Relaxed surfaces of ThTiN2 (Pnma)

Miller indices refer to the conventional cell with roughly a = 5.7 Å, b = 3.5 Å, c = 11.1 Å. A slab's termination, or an adsorbate's site, needn't be the most stable one. Unless it was free, the lattice is the bulk crystal's, which may come from another functional.

A (001) slab (8 N, 4 Th and 4 Ti atoms), relaxed in r2SCAN with the first 6 atoms held:
16
Lattice="3.3814 0 0 0 5.7494 0 0 0 26.1785" pbc="T T F"
N 2.536 4.802 11.643
N 2.536 1.927 11.701
Th 0.845 3.338 12.875
Ti 2.536 0.448 13.303
N 0.845 1.282 14.291
N 2.536 4.468 14.547
Ti 0.845 2.536 8.16
N 2.536 1.725 8.697
N 0.845 4.085 9.231
Ti 2.536 3.328 10.178
Th 0.845 0.43 10.398
Ti 0.845 5.318 15.465
Th 2.536 2.423 16.075
N 0.845 3.955 17.148
N 0.845 0.931 17.249
Th 2.536 5.32 18.162

A (103) slab (32 N, 16 Th and 16 Ti atoms), relaxed in r2SCAN:
64
Lattice="3.3814 0 0 0 20.4499 0 0 0 27.3997" pbc="T T F"
N 2.536 0.852 8.058
Ti 0.845 8.457 8.123
N 2.536 7.374 8.263
Ti 2.536 19.534 8.578
N 0.845 13.106 8.741
Th 2.536 14.915 8.657
N 2.536 17.422 8.734
Th 0.845 5.524 9.116
Th 2.536 11.342 9.074
Th 0.845 1.841 9.296
N 2.536 3.771 9.314
N 0.845 19.676 9.701
N 0.845 9.445 9.835
Ti 0.845 17.532 9.816
N 0.845 15.49 10.236
Ti 2.536 8.147 10.32
N 2.536 6.064 10.88
Ti 0.845 13.409 10.991
Ti 2.536 3.919 11.444
N 2.536 12.133 11.366
N 2.536 1.814 11.506
Th 2.536 19.792 11.705
N 0.845 17.833 11.908
Th 0.845 10.327 12.169
Th 2.536 16.038 12.184
N 2.536 8.5 12.438
N 0.845 4.106 12.716
Th 0.845 6.608 12.658
Ti 0.845 1.987 12.795
N 0.845 14.199 12.931
Ti 2.536 12.968 13.322
N 0.845 20.332 13.394
N 2.536 10.869 14.006
Ti 0.845 18.234 14.078
N 2.536 17.003 14.469
Ti 2.536 8.764 14.605
Th 2.536 4.144 14.741
N 2.536 6.646 14.683
N 0.845 2.252 14.962
Th 2.536 0.424 15.23
Th 0.845 15.164 15.215
N 2.536 13.368 15.492
Th 0.845 11.409 15.694
N 0.845 8.937 15.894
Ti 0.845 6.832 15.956
N 0.845 19.069 16.034
Ti 2.536 17.792 16.409
N 0.845 4.687 16.52
Ti 0.845 2.604 17.08
N 2.536 15.711 17.163
N 2.536 1.306 17.565
Ti 2.536 13.67 17.584
N 2.536 11.526 17.699
N 0.845 6.98 18.086
Th 2.536 8.911 18.104
Th 2.536 5.227 18.284
Th 0.845 19.859 18.326
N 0.845 13.779 18.666
Th 0.845 16.286 18.742
N 2.536 18.095 18.659
Ti 0.845 11.667 18.822
N 0.845 3.378 19.137
Ti 2.536 2.294 19.276
N 0.845 9.899 19.342

A (111) slab (32 N, 16 Th and 16 Ti atoms), relaxed in r2SCAN:
64
Lattice="6.67 0 0 1.7142 11.3664 0 0 0 28.7627" pbc="T T F"
N 5.402 10.029 8.161
Th 3.471 10.724 8.847
Ti 6.668 11.073 9.209
N 8.052 9.352 9.271
Th 5.985 8.185 9.56
Ti 2.532 7.719 9.854
N 3.451 0.576 10.214
N 6.428 0.82 10.183
N 4.008 6.327 10.166
N 1.019 6.432 10.31
N 3.855 9.179 10.604
Th 5.874 4.717 10.679
Ti 2.592 5.115 10.949
N 3.781 3.445 11.106
Ti 4.968 1.568 11.367
Th 1.741 2.002 11.354
Th 1.752 10.109 11.722
Ti 5.127 10.494 11.759
N 6.301 8.688 12.019
Ti 7.565 7.032 12.348
N 6.27 2.941 12.42
Th 4.25 7.456 12.498
N 4.876 0.122 12.943
N 2.403 5.597 12.908
N 5.977 5.755 12.995
N 3.516 11.232 13.01
Th 4.183 3.938 13.52
N 2.098 8.439 13.522
Ti 0.808 4.349 13.56
N 2.075 2.622 13.843
Ti 3.288 0.832 14.121
Th 6.648 1.258 14.241
Th 6.692 9.361 14.521
Ti 3.382 9.787 14.641
N 4.595 7.997 14.92
N 4.572 2.18 15.241
Ti 5.862 6.27 15.202
Th 2.487 6.682 15.242
N 7.363 4.864 15.768
N 1.794 10.497 15.82
N 4.869 10.753 15.752
N 4.267 5.022 15.855
Th 2.42 3.163 16.265
N 7.07 7.678 16.343
Ti 5.775 3.587 16.414
N 0.369 1.931 16.744
Ti 1.543 0.125 17.004
Th 4.918 0.51 17.041
Th 4.929 8.617 17.408
Ti 1.702 9.051 17.395
N 2.889 7.174 17.657
Ti 4.078 5.504 17.813
Th 7.466 5.902 18.083
N 2.815 1.44 18.158
N 5.651 4.187 18.453
N 3.219 10.043 18.549
N 2.662 4.292 18.596
N 6.912 9.799 18.58
Ti 4.138 2.9 18.909
Th 0.685 2.434 19.203
N 5.288 1.267 19.492
Ti 1.716 10.912 19.554
Th 4.913 11.261 19.916
N 1.268 0.59 20.602

A (112) slab (32 N, 16 Th and 16 Ti atoms), relaxed in r2SCAN:
64
Lattice="6.67 0 0 -3.2415 12.4371 0 0 0 26.3303" pbc="T T F"
N 0.463 12.097 8.159
N 5.214 2.394 8.422
Th 1.74 0.271 8.864
Th 1.032 10.095 9.11
N 3.085 11.317 9.093
Ti 4.991 0.691 9.194
N -0.953 8.168 9.313
Ti -2.421 9.599 9.311
Th 0.924 6.444 9.447
Ti -0.09 3.158 9.525
Th 3.545 3.648 9.474
N 2.737 8.223 9.452
N -1.232 5.161 9.561
Ti 4.303 6.824 9.805
N -1.11 10.854 10.385
N 3.458 1.217 10.533
N -0.063 1.421 10.589
N 1.295 4.328 10.733
Ti 2.621 8.381 11.582
N 1.348 10.078 11.611
Th 3.454 11.52 11.632
N 4.12 6.85 11.807
Th -0.685 8.749 11.815
Ti 0.138 11.899 11.796
Ti 4.995 1.903 11.945
N 1.027 6.958 11.92
N 3.774 3.71 12.023
Th -0.782 5.064 12.025
Th 1.7 2.279 12.092
Ti 2.514 5.462 12.146
N 3.832 9.504 13.032
N 4.86 0.132 13.152
N -1.432 12.305 13.179
N -0.404 2.933 13.299
Ti 0.915 6.975 14.184
Th 1.728 10.158 14.239
Th 4.21 7.373 14.305
N -0.346 8.727 14.307
N 2.401 5.479 14.411
Ti -1.567 10.534 14.385
Ti 3.29 0.538 14.535
Th 4.114 3.688 14.515
N -0.692 5.588 14.523
Th -0.026 0.917 14.698
N 2.08 2.359 14.72
Ti 0.807 4.056 14.749
N 2.133 8.11 15.597
N 3.492 11.016 15.742
N -0.029 11.22 15.797
N 4.538 1.584 15.945
Ti -0.875 5.613 16.525
N 4.66 7.277 16.77
Ti 3.518 9.279 16.805
N 0.691 4.214 16.878
Th 2.504 5.993 16.883
Th -0.116 8.789 16.856
Ti 5.85 2.838 17.019
N 4.381 4.269 17.018
Ti -1.563 11.746 17.137
N 0.343 1.12 17.237
Th 2.396 2.342 17.221
Th 1.689 12.166 17.466
N -1.786 10.043 17.908
N 2.966 0.34 18.171

A (102) slab (24 N, 12 Th and 12 Ti atoms), relaxed in r2SCAN:
48
Lattice="3.3814 0 0 0 15.9035 0 0 0 26.4358" pbc="T T F"
N 0.845 2.585 7.886
Th 2.536 0.786 7.958
Th 2.536 4.447 8.115
N 0.845 14.439 8.254
N 2.536 7.008 8.601
Ti 2.536 13.274 8.559
N 2.536 11.229 8.686
Ti 2.536 9.14 8.882
N 0.845 4.749 9.744
Ti 0.845 6.909 9.672
N 0.845 8.985 9.976
Ti 0.845 2.524 10.131
N 2.536 1.201 10.259
Th 0.845 11.402 10.448
N 2.536 13.357 10.556
Th 0.845 15.183 10.71
Th 2.536 4.898 11.775
N 0.845 6.733 11.83
Th 2.536 8.636 12.06
N 0.845 2.975 12.21
Ti 2.536 1.663 12.323
N 2.536 11.105 12.451
N 2.536 15.388 12.583
Ti 2.536 13.195 12.717
Ti 0.845 11.023 13.719
N 0.845 8.829 13.853
N 0.845 13.113 13.985
Ti 0.845 6.651 14.113
N 2.536 5.339 14.226
Th 0.845 15.581 14.376
N 2.536 1.581 14.606
Th 0.845 3.416 14.661
Th 2.536 9.035 15.726
N 0.845 10.86 15.88
Th 2.536 12.816 15.988
N 0.845 7.113 16.177
Ti 2.536 5.79 16.305
N 2.536 15.232 16.459
N 2.536 3.565 16.692
Ti 2.536 1.405 16.763
Ti 0.845 15.077 17.554
N 0.845 12.988 17.75
N 0.845 1.306 17.834
Ti 0.845 10.943 17.877
N 2.536 9.778 18.182
Th 0.845 3.867 18.321
Th 0.845 7.528 18.478
N 2.536 5.729 18.55

A (110) slab (32 N, 16 Th and 16 Ti atoms), relaxed in r2SCAN:
64
Lattice="6.67 0 0 0 10.9864 0 0 0 29.2327" pbc="T T F"
N 3.712 8.555 8.126
Th 1.751 9.377 8.628
Ti 4.96 9.824 8.875
N 6.337 8.133 9.361
N 6.537 0.083 9.538
N 3.478 10.933 9.653
Th 4.282 7.084 9.906
Ti 0.822 6.695 10.333
Th 1.69 1.5 10.47
Ti 5.083 1.041 10.635
N 2.159 8.266 10.685
N 2.211 5.37 10.981
N 5.96 5.613 11.094
N 6.263 2.631 11.217
Ti 3.414 9.844 11.502
Th 0.053 9.431 11.565
Th 4.216 3.949 11.8
Ti 0.769 4.345 11.935
N 4.581 8.139 12.191
N 4.902 0.074 12.431
N 1.817 10.912 12.469
N 2.086 2.797 12.608
Ti 5.844 6.633 12.923
Th 2.529 7.053 12.95
Ti 3.311 1.14 13.337
Th 6.661 1.537 13.419
N 0.388 8.282 13.709
N 0.657 5.347 13.78
N 4.249 5.607 13.919
N 4.565 2.745 14.065
Th 4.974 9.441 14.44
Ti 1.7 9.884 14.424
Th 2.459 3.947 14.793
Ti 5.734 4.39 14.809
N 2.868 8.238 15.168
N 3.184 0.113 15.313
N 0.376 2.789 15.523
N 0.107 10.84 15.452
Th 0.773 7.03 15.814
Ti 4.122 6.633 15.896
Ti 1.59 1.139 16.31
Th 4.904 1.56 16.283
N 5.348 8.291 16.625
N 5.616 5.418 16.763
N 2.532 5.567 16.802
N 2.852 2.646 17.042
Ti 6.664 9.838 17.298
Th 3.218 9.442 17.433
Th 0.711 3.937 17.668
Ti 4.019 4.351 17.731
N 1.171 8.124 18.015
N 1.474 0.119 18.139
N 5.222 10.863 18.252
N 5.274 2.773 18.548
Ti 2.35 6.534 18.598
Th 5.743 6.993 18.762
Ti 6.612 1.202 18.9
Th 3.151 1.591 19.326
N 3.955 5.44 19.58
N 0.897 5.576 19.695
N 1.097 2.64 19.872
Ti 2.474 4.33 20.358
Th 5.683 3.883 20.605
N 3.721 3.062 21.107

A (011) slab (32 N, 16 Th and 16 Ti atoms), relaxed in r2SCAN:
64
Lattice="5.7494 0 0 0 11.495 0 0 0 27.8395" pbc="T T F"
Th 3.209 4.363 7.907
Th 5.415 10.111 7.907
N 1.271 5.701 8.469
N 1.604 11.448 8.469
Ti 3.162 1.257 8.814
Ti 5.462 7.004 8.814
N 4.642 2.891 9.083
N 1.891 2.962 9.102
N 3.982 8.639 9.083
N 0.984 8.71 9.102
Ti 0.431 4.363 9.619
Ti 2.444 10.111 9.619
N 4.429 5.577 9.839
N 4.195 11.325 9.839
Th 0.395 1.301 10.178
Th 2.48 7.049 10.178
Th 3.305 3.537 11.118
Th 5.319 9.284 11.118
N 1.245 4.865 11.468
N 1.63 10.613 11.468
Ti 3.307 0.35 11.812
Ti 5.317 6.098 11.812
N 1.905 1.905 12.345
N 4.794 1.85 12.289
N 3.83 7.598 12.289
N 0.97 7.653 12.345
Ti 0.428 3.417 12.79
Ti 2.446 9.165 12.79
N 4.482 4.631 13.165
N 4.142 10.379 13.165
Th 0.454 0.251 13.526
Th 2.421 5.998 13.526
Th 3.329 2.513 14.313
Th 5.295 8.26 14.313
N 1.268 3.88 14.674
N 1.607 9.627 14.674
Ti 5.321 5.094 15.05
Ti 3.303 10.841 15.05
N 4.779 0.858 15.495
N 3.845 6.605 15.495
N 1.919 0.913 15.551
N 0.955 6.661 15.551
Ti 0.432 2.413 16.028
Ti 2.442 8.161 16.028
N 4.505 3.645 16.371
N 4.119 9.393 16.371
Th 2.444 4.974 16.721
Th 0.431 10.722 16.721
Th 3.269 1.462 17.662
Th 5.355 7.21 17.662
N 1.321 2.934 18
N 1.554 8.681 18
Ti 5.318 4.148 18.22
Ti 3.306 9.895 18.22
N 3.858 5.548 18.737
N 4.766 11.296 18.737
N 1.107 5.62 18.757
N 1.767 11.367 18.757
Ti 0.287 1.507 19.025
Ti 2.588 7.254 19.025
N 4.479 2.81 19.371
N 4.146 8.557 19.371
Th 2.54 4.148 19.933
Th 0.334 9.895 19.933

A (101) slab (32 N, 16 Th and 16 Ti atoms), relaxed in r2SCAN with the first 24 atoms held:
64
Lattice="6.7628 0 0 0 12.3998 0 0 0 25.808" pbc="T T F"
N 0.845 0.181 11.357
N 4.227 0.181 11.357
Th 0.845 5.117 11.472
Th 4.227 5.117 11.472
Th 2.536 1.952 12.083
Th 5.917 1.952 12.083
N 2.536 6.887 12.198
N 5.917 6.887 12.198
Th 0.845 8.581 12.904
Th 4.227 8.581 12.904
N 2.536 10.586 13.13
N 5.917 10.586 13.13
N 2.536 4.159 13.248
N 5.917 4.159 13.248
Ti 0.845 11.848 13.41
Ti 4.227 11.848 13.41
N 0.845 1.566 13.877
N 4.227 1.566 13.877
Ti 2.536 6.063 14.205
Ti 5.917 6.063 14.205
Ti 0.845 3.671 14.445
Ti 4.227 3.671 14.445
N 2.536 8.168 14.772
N 5.917 8.168 14.772
Th 4.227 6.141 7.998
N 2.625 8.263 8.14
N 5.828 8.263 8.14
Ti 0.845 9.159 8.48
Ti 4.227 9.31 8.497
N 2.528 1.461 8.653
N 5.926 1.461 8.653
N 0.845 11.102 8.927
N 4.227 11.218 8.913
Ti 2.632 3.315 9.231
Ti 5.822 3.315 9.231
Ti 0.845 0.729 9.264
Ti 4.227 0.739 9.254
N 2.663 5.498 9.575
N 5.791 5.498 9.575
Ti 2.628 7.583 10.158
Ti 5.825 7.583 10.158
N 0.845 3.025 10.317
N 4.227 2.914 10.385
N 0.845 8.663 10.369
N 4.227 8.909 10.481
Th 2.532 10.871 10.703
Th 5.921 10.871 10.703
Ti 2.577 10.334 15.228
Ti 5.877 10.334 15.228
N 0.845 5.528 15.501
N 4.227 5.573 15.527
N 4.227 11.608 15.453
Th 2.536 1.141 15.743
Th 5.918 1.141 15.743
N 0.845 11.586 15.653
N 4.227 2.844 16.508
N 0.845 2.864 16.486
Th 0.845 7.743 16.469
Th 4.227 7.998 16.562
Th 2.54 4.447 16.995
Th 5.914 4.447 16.995
N 2.366 9.494 17.189
N 6.088 9.494 17.189
Th 0.845 10.879 17.91

A (012) slab (32 N, 16 Th and 16 Ti atoms), relaxed in r2SCAN:
64
Lattice="5.7494 0 0 0 12.901 0 0 0 27.2723" pbc="T T F"
N 1.849 0.272 8.138
N 3.432 10.007 8.217
Th 3.307 4.578 8.622
Th 2.439 8.142 8.64
Ti 3.221 1.415 8.788
Ti 2.579 11.616 8.855
N 4.756 2.802 9.316
N 1.287 5.749 9.36
N 1.963 2.885 9.459
N 4.176 12.548 9.504
Th 5.221 10.228 9.771
Th 0.439 0.965 9.974
Ti 5.346 6.851 10.029
Ti 0.475 4.124 10.213
N 3.815 8.306 10.645
N 1.617 11.445 10.648
N 0.966 8.382 10.663
N 4.416 5.16 10.794
Ti 3.331 12.582 11.421
Th 3.328 2.914 11.529
Th 2.428 6.442 11.587
Ti 2.434 9.739 11.556
N 4.219 10.77 12.141
N 4.805 0.991 12.204
N 1.257 4.117 12.187
N 1.898 1.044 12.271
Ti 5.31 5.194 12.786
Th 5.305 8.49 12.771
Th 0.468 12.022 12.928
Ti 0.45 2.372 13.119
N 1.631 9.691 13.476
N 3.826 6.551 13.613
N 0.951 6.597 13.66
N 4.506 3.457 13.796
Ti 3.324 10.776 14.153
Th 3.342 1.125 14.345
Th 2.431 4.657 14.501
Ti 2.436 7.953 14.486
N 4.773 12.104 15.001
N 1.345 2.378 15.132
N 4.132 9.031 15.085
N 1.93 12.156 15.068
Ti 5.308 3.409 15.716
Th 5.303 6.706 15.686
Th 0.453 10.233 15.743
Ti 0.457 0.566 15.852
N 1.541 7.987 16.478
N 4.491 1.702 16.625
N 0.94 4.842 16.628
N 3.841 4.766 16.609
Ti 3.35 9.023 17.059
Ti 2.471 6.296 17.243
Th 3.314 12.183 17.299
Th 2.346 2.919 17.502
N 1.301 0.599 17.768
N 4.838 10.263 17.813
N 4.162 7.398 17.912
N 1.881 10.345 17.956
Ti 5.454 1.531 18.418
Ti 0.346 11.732 18.485
Th 5.314 5.005 18.633
Th 0.432 8.57 18.65
N 0.557 3.141 19.056
N 4.724 12.876 19.134

A (101) slab (32 N, 16 Th and 16 Ti atoms), relaxed in r2SCAN:
64
Lattice="6.7628 0 0 0 12.3998 0 0 0 26.4187" pbc="T T F"
Th 4.316 5.393 8.088
Th 2.549 2.002 8.596
N 2.738 6.946 8.645
N 5.786 6.994 8.638
Th 0.874 8.495 9.268
Th 4.234 8.685 9.324
N 2.527 10.575 9.535
N 5.924 10.709 9.501
N 2.6 4.071 9.615
N 5.812 4.217 9.761
Ti 0.882 11.744 9.854
Ti 4.196 11.768 9.916
N 0.963 1.509 10.081
N 4.109 1.478 10.12
Ti 2.611 6.011 10.549
Ti 5.848 6.08 10.582
Ti 0.802 3.703 10.682
Ti 4.248 3.629 10.806
N 2.525 8.168 11.106
N 5.944 8.21 11.099
N 0.837 5.572 11.62
Ti 5.924 10.27 11.637
Ti 2.534 10.253 11.662
N 4.237 5.55 11.819
N 0.846 11.584 11.863
N 4.225 11.578 11.932
Th 5.926 1.17 11.993
Th 2.527 1.134 12.116
N 0.83 2.877 12.701
N 4.238 2.833 12.751
Th 0.856 7.762 12.881
Th 4.223 7.788 12.904
Th 2.525 4.638 13.538
Th 5.921 4.611 13.515
N 2.551 9.523 13.718
N 5.906 9.567 13.668
Th 0.854 11.266 14.303
Th 4.219 11.229 14.426
N 5.919 0.822 14.486
N 2.535 0.816 14.555
N 5.908 6.85 14.599
Ti 0.847 2.147 14.757
Ti 4.22 2.13 14.782
N 2.544 6.828 14.799
N 0.857 4.232 15.313
N 4.201 4.19 15.32
Ti 5.896 8.771 15.613
Ti 2.58 8.697 15.736
Ti 4.296 6.319 15.836
Ti 0.77 6.389 15.87
N 2.418 10.891 16.338
N 6.035 10.922 16.299
Ti 5.949 0.631 16.502
Ti 2.499 0.656 16.565
N 4.333 8.183 16.657
N 0.782 8.329 16.804
N 4.22 1.691 16.918
N 0.854 1.824 16.884
Th 5.911 3.715 17.094
Th 2.507 3.904 17.151
N 4.359 5.406 17.781
N 0.644 5.454 17.773
Th 0.832 10.398 17.823
Th 5.828 7.007 18.331
